Relaxed structures: Zn0.4375Cd0.5625Se/Cd0.3125Mg0.6875S0.625Se0.375 on Zn0.625Cd0.375Se(001)

Each layer is strained to the substrate's lattice, and an alloy is one quasirandom cell.

Bulk Cd0.3125Mg0.6875S0.625Se0.375, strained in its (001) plane (5 Cd, 11 Mg, 10 S and 6 Se atoms), relaxed in r2SCAN+rVV10:
32
Lattice="8.235 0 0 0 8.235 0 0 0 11.6084" pbc="T T T"
Mg 4.114 4.176 0.586
Mg 0.004 4.118 0.693
Mg 4.115 8.154 0.727
Cd 0.022 8.219 0.784
Se 6.15 4.14 2.115
Se 2.085 4.211 2.148
S 2.143 8.157 2.21
S 6.111 8.201 2.162
Cd 2.114 2.036 3.624
Cd 6.132 2.013 3.653
Mg 2.059 6.232 3.727
Cd 6.189 6.21 3.741
S 4.061 6.12 5.137
Se 0.01 2.072 5.219
S 4.117 2.099 5.185
S 0.065 6.197 5.176
Mg 4.116 4.119 6.554
Mg 0.005 4.217 6.639
Mg 0.001 8.175 6.613
Cd 4.105 8.215 6.571
S 2.089 4.14 7.967
S 6.148 4.15 7.953
S 2.01 8.214 8.016
S 6.213 8.203 7.997
Mg 2.06 2.062 9.308
Mg 6.163 2.061 9.282
Mg 2.119 6.175 9.369
Mg 6.091 6.174 9.373
Se 4.117 2.016 10.825
Se 8.228 2.083 10.79
Se 8.226 6.138 10.774
S 4.107 6.203 10.814

A superlattice of the two layers (23 Cd, 15 Mg, 15 S, 33 Se and 10 Zn atoms), relaxed in r2SCAN:
96
Lattice="8.235 0 0 0 8.235 0 0 0 35.4654" pbc="T T T"
Cd 4.078 0.007 0.72
Cd 4.072 4.118 0.737
Zn 0.031 4.165 0.724
Zn 0.032 8.189 0.731
Se 6.279 8.217 2.13
Se 1.948 0.08 2.249
Se 6.287 4.145 2.152
Se 1.93 4.024 2.276
Zn 1.981 2.033 3.718
Cd 6.226 2.051 3.742
Cd 2.014 6.183 3.782
Cd 6.237 6.195 3.788
Se 3.985 2.058 5.134
Se 0.113 1.938 5.302
Se 4.123 6.17 5.33
Se 0.007 6.285 5.471
Cd 0.033 4.058 6.84
Zn 0.035 0.043 6.868
Cd 4.063 0.063 6.868
Cd 4.051 4.048 6.867
Se 6.288 0.125 8.295
Se 1.927 0.003 8.429
Se 6.178 4 8.405
Se 2.022 4.117 8.539
Zn 1.986 2.033 9.831
Zn 6.253 2.032 9.824
Zn 1.982 6.204 9.842
Cd 6.252 6.209 9.826
Se 4.119 2.018 11.047
Se 4.003 6.195 11.184
Se 0.002 2.052 11.304
Se 0.116 6.177 11.435
Zn 0.034 0.038 12.741
Zn 0.036 4.074 12.747
Cd 4.065 4.055 12.692
Cd 4.067 0.043 12.757
Se 6.262 4.1 14.136
Se 6.28 0.015 14.15
Se 1.94 0.123 14.286
Se 1.962 3.975 14.277
Cd 2.038 6.169 15.732
Cd 6.21 6.175 15.741
Zn 2.027 2.042 15.799
Cd 6.186 2.058 15.798
Se 3.996 2.02 17.279
Se 0.105 2.077 17.31
Se 4.122 6.213 17.333
Se 0.006 6.147 17.383
Mg 4.079 4.111 18.744
Mg 0.038 4.096 18.833
Mg 4.09 0.002 18.885
Cd 0.034 0.015 18.951
Se 6.156 4.105 20.216
S 6.102 0 20.288
Se 2.082 4.201 20.318
S 2.146 8.173 20.38
Cd 2.107 2.037 21.805
Cd 6.14 2.023 21.811
Cd 6.187 6.201 21.821
Mg 2.063 6.235 21.864
S 4.074 6.127 23.244
S 4.125 2.115 23.33
S 0.055 6.192 23.284
Se 0.005 2.054 23.382
Mg 4.122 4.145 24.669
Mg 0.011 4.218 24.744
Cd 4.119 8.215 24.684
Mg 0.007 8.145 24.752
S 6.153 4.154 26.047
S 2.098 4.149 26.056
S 2.026 8.21 26.122
S 6.218 8.208 26.115
Mg 2.086 2.073 27.381
Mg 6.163 2.074 27.379
Mg 2.15 6.169 27.456
Mg 6.097 6.169 27.456
Se 0.009 2.096 28.842
Se 0.006 6.129 28.814
Se 4.122 2.032 28.917
S 4.123 6.203 28.895
Mg 0.015 4.126 30.344
Mg 4.113 4.194 30.286
Cd 0.016 8.216 30.411
Mg 4.119 8.154 30.4
Se 2.07 4.226 31.808
Se 6.174 4.166 31.777
S 2.124 8.141 31.84
S 6.127 8.184 31.81
Cd 2.087 2.025 33.233
Cd 6.164 2.014 33.271
Mg 2.03 6.241 33.375
Cd 6.233 6.219 33.434
S 4.113 2.063 34.731
S 4.045 6.18 34.724
Se 0.02 2.051 34.876
S 0.093 6.19 34.91
